Relaxed point defects in In3AsP2 (Cc)

Each is one defect in a periodic cell, named by the atoms that it adds and removes. Nearby atoms may have rearranged, and its site needn't be the most stable one. Unless it was free, the lattice is the bulk crystal's, which may come from another functional.

One interstitial Sb atom (As8In24P16Sb, charge -3), relaxed in r2SCAN+rVV10:
49
Lattice="-6.0694 6.312 6.8676 -6.0694 -6.312 6.8676 8.5021 6.312 6.8702" pbc="T T T"
In -1.29 3.002 3.442
In -1.093 -1.144 3.634
P 1.133 3.148 4.172
P -2.473 0.921 4.302
In 3.93 5.189 6.521
In 1.495 3.886 6.584
In -2.555 0.784 6.861
In -5.886 3.072 6.93
In -2.484 5.156 6.941
As -0.121 1.214 7.528
P -3.773 -1.239 7.689
P -3.533 2.994 7.762
P -0.133 5.422 7.774
P 5.451 3.885 8
Sb 2.673 2.034 8.202
In -3.666 -1.103 10.218
In 0.168 1.188 10.165
In -3.568 3.03 10.311
In 3.94 3.289 10.276
In -0.067 5.258 10.312
In -7.203 1.032 10.393
In 3.616 7.411 10.4
In 0.089 9.462 10.38
In -3.576 7.39 10.467
As -1.145 -0.94 10.986
As -8.508 -1.115 11.195
P -4.808 0.997 11.222
P -1.177 3.136 11.176
As 2.412 5.221 11.2
P -1.133 7.413 11.239
P 2.488 9.529 11.245
P 2.476 1.117 11.342
As -4.7 5.181 11.318
P -8.345 3.079 11.383
In -1.293 3.185 13.742
In 2.215 0.821 13.82
In -4.971 1.19 13.8
In 2.35 4.955 13.794
In -1.044 7.657 13.79
In -8.467 3.041 13.91
In -4.79 5.341 13.947
P 1.068 2.964 14.642
P -2.31 5.299 14.593
As -9.828 0.941 14.715
As -2.528 1.116 14.673
P -6.074 3.253 14.709
As 1.392 7.209 14.651
P 1.316 11.276 14.842
In -2.485 5.363 17.155

One interstitial Sb atom (As8In24P16Sb, charge -1), loosely relaxed in r2SCAN+rVV10:
49
Lattice="-6.0694 6.312 6.8676 -6.0694 -6.312 6.8676 8.5021 6.312 6.8702" pbc="T T T"
In -1.197 -1.044 3.41
P 1.024 3.295 4.124
P -2.463 1.019 4.239
In 0.62 3.56 6.595
In -5.97 -5.225 6.842
In -5.912 -1.377 6.809
In -2.678 1.004 6.779
In 5.012 5.195 6.837
In -6.022 3.223 6.878
In -2.704 5.427 6.932
Sb 2.585 2.014 7.51
As -0.242 1.03 7.612
P -3.562 -1.179 7.671
P -3.635 3.176 7.706
P 7.415 5.324 7.72
P -0.297 5.501 7.745
As -6.811 0.864 7.765
In -7.414 -3.215 10.144
In -3.677 -1.032 10.206
In 0.058 1.08 10.223
In -3.595 3.144 10.25
In -0.02 5.157 10.239
In 3.633 7.366 10.327
In -7.173 1.063 10.354
In 3.943 3.035 10.362
In 0.13 9.383 10.356
As -1.188 -1.101 11.104
P 2.479 1.071 11.132
P -1.21 3.102 11.12
As 2.488 5.116 11.051
As -8.514 -1.039 11.163
P -4.765 1.06 11.162
As -4.787 5.301 11.156
P -1.008 7.29 11.219
P 2.514 9.488 11.186
P -8.275 3.143 11.324
In -3.52 7.613 11.449
In -4.869 1.025 13.699
In -1.293 3.094 13.673
In -0.688 6.992 13.714
In -4.914 5.191 13.755
In -8.327 3.044 13.866
P 1.1 3.075 14.49
P -2.403 5.21 14.539
As -2.439 0.911 14.583
P -5.935 3.092 14.691
P -1.19 9.294 14.844
As -9.779 1.186 14.987
In -2.451 5.282 17.09

One interstitial Sb atom (As8In24P16Sb, charge +1), loosely relaxed in r2SCAN+rVV10:
49
Lattice="-6.0694 6.312 6.8676 -6.0694 -6.312 6.8676 8.5021 6.312 6.8702" pbc="T T T"
In -1.195 -1.077 3.39
P -2.388 1.021 4.189
Sb 1.346 3.231 4.267
P -0.583 4.192 5.724
In -2.199 1.36 6.699
In -5.852 -1.077 6.846
In -2.252 -2.995 6.865
In -6.045 3.146 6.853
In 4.977 5.216 6.905
In -2.697 5.367 7.098
In 1.565 3.069 7.178
P -3.425 -0.846 7.56
P 0.023 5.253 7.626
P 7.382 5.247 7.718
As 0.144 0.998 7.812
P -3.668 3.143 7.75
P 3.953 3.083 7.825
In -7.372 -3.293 9.974
In -3.447 -0.852 10.083
In -7.177 1.059 10.333
In -3.604 3.033 10.288
In 0.034 5.114 10.266
In 3.693 7.349 10.32
In 0.094 9.344 10.288
In 0.14 1.035 10.415
In 3.856 3.04 10.369
In -3.47 7.172 10.397
P -1.202 3.077 11.11
As 2.523 5.161 11.097
P -1.068 7.245 11.149
As -8.433 -1.081 11.206
As -1.091 -1.121 11.167
P -4.785 1 11.154
P 2.562 1.008 11.163
P -8.343 3.137 11.202
As -4.822 5.138 11.196
P 2.47 9.397 11.178
In -1.176 3.208 13.635
In -4.787 1.016 13.692
In 2.418 1.032 13.697
In -1.141 7.253 13.7
In -4.75 5.146 13.813
P 1.26 3.185 14.37
As -2.332 1.051 14.578
P -5.965 3.073 14.619
P -2.348 5.223 14.619
As 1.304 7.293 14.597
As -9.739 1.303 14.678
In -2.467 5.169 17.173

One interstitial Sb atom (As8In24P16Sb, charge +3), relaxed in r2SCAN+rVV10:
49
Lattice="-6.0694 6.312 6.8676 -6.0694 -6.312 6.8676 8.5021 6.312 6.8702" pbc="T T T"
In -1.27 -1.028 3.36
In -1.148 3.096 3.443
P 1.308 3.147 4.282
P -2.321 1.027 4.359
In 1.308 3.206 6.845
In -2.421 1.016 6.909
In -6.005 -1.151 6.954
In -5.945 3.213 6.983
In -2.332 5.184 6.952
In 4.901 5.2 6.99
As 0.047 1.101 7.749
P 3.663 3.135 7.739
P 7.347 5.28 7.71
P -3.577 -1.104 7.829
P -3.556 3.12 7.808
P 0.062 5.223 7.76
Sb -2.289 -3.181 9.562
In -7.265 1.112 10.269
In 0.102 1.125 10.348
In -3.447 3.084 10.317
In 3.545 3.112 10.271
In 0.025 5.272 10.299
In 3.813 7.351 10.345
In -3.879 -0.769 10.475
In -3.831 7.048 10.514
In 0.509 9.436 10.579
P -8.566 3.178 10.946
As -1.181 -1.076 11.193
As -8.366 -1.04 11.21
P 2.484 1.015 11.203
P -1.113 3.185 11.23
As 2.477 5.287 11.218
P -1.191 7.415 11.156
P -4.947 1.275 11.313
As -4.977 4.957 11.336
P 2.831 9.507 11.303
In -8.479 3.194 13.4
In 2.412 1.079 13.74
In -1.143 3.212 13.77
In -1.237 7.378 13.758
In -4.906 1.045 13.874
In -4.823 5.217 13.958
As 1.279 7.357 14.546
As -2.396 1.079 14.609
P 1.243 3.128 14.647
P -2.378 5.263 14.614
As -9.661 1.053 14.66
P -6.118 3.139 14.775
In -2.293 5.344 17.152

One interstitial Sb atom (As8In24P16Sb, charge -2, atomic moments summing to 0.5 μB), relaxed in r2SCAN+rVV10:
49
Lattice="-6.0694 6.312 6.8676 -6.0694 -6.312 6.8676 8.5021 6.312 6.8702" pbc="T T T"
In -1.304 3.035 3.404
In -1.108 -1.108 3.62
P 1.119 3.187 4.147
P -2.471 0.959 4.299
In 1.067 3.567 6.64
In 3.732 4.939 6.658
In -2.574 0.867 6.847
In -5.863 3.108 6.937
In -2.516 5.234 6.945
As -0.14 1.177 7.623
P -3.721 -1.201 7.69
P -3.514 3.057 7.779
P -0.154 5.451 7.772
P 5.531 3.853 7.984
Sb 2.84 2.001 8.07
In -3.656 -1.056 10.215
In 0.115 1.154 10.276
In -3.58 3.062 10.325
In 3.976 3.237 10.262
In -0.048 5.247 10.307
In -7.196 1.041 10.389
In 3.606 7.408 10.373
In 0.075 9.495 10.38
In -3.573 7.42 10.476
As -1.205 -0.978 11.132
As -8.505 -1.091 11.2
P -4.805 1.017 11.228
P -1.195 3.161 11.192
As 2.443 5.186 11.151
P -1.116 7.405 11.194
P 2.48 1.121 11.295
As -4.714 5.224 11.308
P 2.474 9.508 11.257
P -8.322 3.095 11.377
In 2.417 4.943 13.747
In -0.868 7.655 13.712
In 2.216 0.88 13.788
In -4.938 1.192 13.8
In -1.314 3.177 13.753
In -8.437 3.073 13.9
In -4.768 5.334 13.923
As -2.497 1.031 14.641
P 1.065 3.007 14.61
P -2.323 5.318 14.637
As -9.846 1.01 14.718
P -6.05 3.261 14.708
As 1.501 7.196 14.651
P 1.343 11.331 14.823
In -2.489 5.32 17.193

One interstitial Sb atom (As8In24P16Sb, atomic moments summing to 0.5 μB), loosely relaxed in r2SCAN+rVV10:
49
Lattice="-6.0694 6.312 6.8676 -6.0694 -6.312 6.8676 8.5021 6.312 6.8702" pbc="T T T"
In -1.19 -1.043 3.362
P -2.369 1.048 4.22
Sb 1.325 3.169 4.291
P -0.789 4.427 6.66
In -2.288 1.24 6.75
In -3.026 5.322 6.835
In -5.811 -1.143 6.91
In 4.989 5.18 6.891
In 1.753 2.959 7.027
P -3.399 -0.949 7.636
As 0.136 1.029 7.743
P -3.802 3.067 7.701
P 7.378 5.249 7.686
P 4.092 2.986 7.808
P 0.769 5.145 7.911
In -7.367 -3.16 10.197
In -3.457 -0.934 10.159
In -3.642 3.057 10.244
In 0.102 1.105 10.349
In 3.866 3.038 10.335
In -3.444 7.243 10.274
In 3.725 7.385 10.33
In 0.089 9.35 10.256
In -7.22 1.011 10.353
In 0.128 5.179 10.358
As -8.673 -1.054 11.04
As -1.058 -1.088 11.149
P -4.791 0.991 11.14
P 2.493 1.059 11.139
P -1.212 3.146 11.071
As -4.812 5.201 11.111
P -1.069 7.261 11.123
P 2.464 9.445 11.113
P -8.327 3.152 11.157
As 2.608 5.174 11.176
In -1.124 3.23 13.622
In -4.664 1.043 13.675
In 2.319 1.095 13.687
In -8.333 3.245 13.686
In -4.841 5.142 13.719
In -1.081 7.172 13.681
In 2.365 9.42 13.664
P 1.241 3.214 14.521
P -2.451 5.205 14.482
As -2.224 1.073 14.574
As -9.812 1.267 14.573
P -5.981 3.032 14.573
As 1.333 7.232 14.597
In -2.565 5.255 17.012

One interstitial Sb atom (As8In24P16Sb, charge +2, atomic moments summing to 0.5 μB), relaxed in r2SCAN+rVV10:
49
Lattice="-6.0694 6.312 6.8676 -6.0694 -6.312 6.8676 8.5021 6.312 6.8702" pbc="T T T"
In -1.19 -1.079 3.391
P -2.385 1.018 4.198
Sb 1.289 3.287 4.295
P -0.706 3.996 5.813
In -2.253 1.281 6.728
In -5.88 -1.076 6.811
In -2.23 -2.982 6.859
In -6.034 3.154 6.864
In 4.998 5.226 6.887
In -2.737 5.444 7.138
In 1.62 3.055 7.21
P -3.463 -0.877 7.572
P 0.003 5.213 7.584
P -3.643 3.168 7.729
P 7.393 5.253 7.721
As 0.143 0.995 7.78
P 3.998 3.086 7.823
In -7.39 -3.316 9.923
In -3.454 -0.812 10.096
In -7.156 1.072 10.339
In -3.579 3.081 10.26
In 0.005 5.133 10.283
In 3.703 7.358 10.3
In 0.104 9.353 10.287
In 0.17 1.027 10.389
In 3.856 3.049 10.369
In -3.503 7.198 10.432
As -1.089 -1.115 11.149
P -4.767 1.055 11.136
P -1.181 3.069 11.087
As 2.509 5.177 11.06
P -1.087 7.268 11.146
P 2.594 0.996 11.156
P -8.346 3.138 11.205
As -4.818 5.148 11.214
P 2.481 9.39 11.19
As -8.37 -1.097 11.256
In -1.199 3.187 13.613
In -4.798 1.008 13.663
In 2.414 1.029 13.685
In -1.114 7.245 13.7
In -4.718 5.135 13.833
P 1.242 3.182 14.332
As -2.348 1.033 14.562
P -5.957 3.064 14.62
P -2.315 5.217 14.634
As 1.321 7.291 14.604
As -9.765 1.371 14.718
In -2.446 5.146 17.184
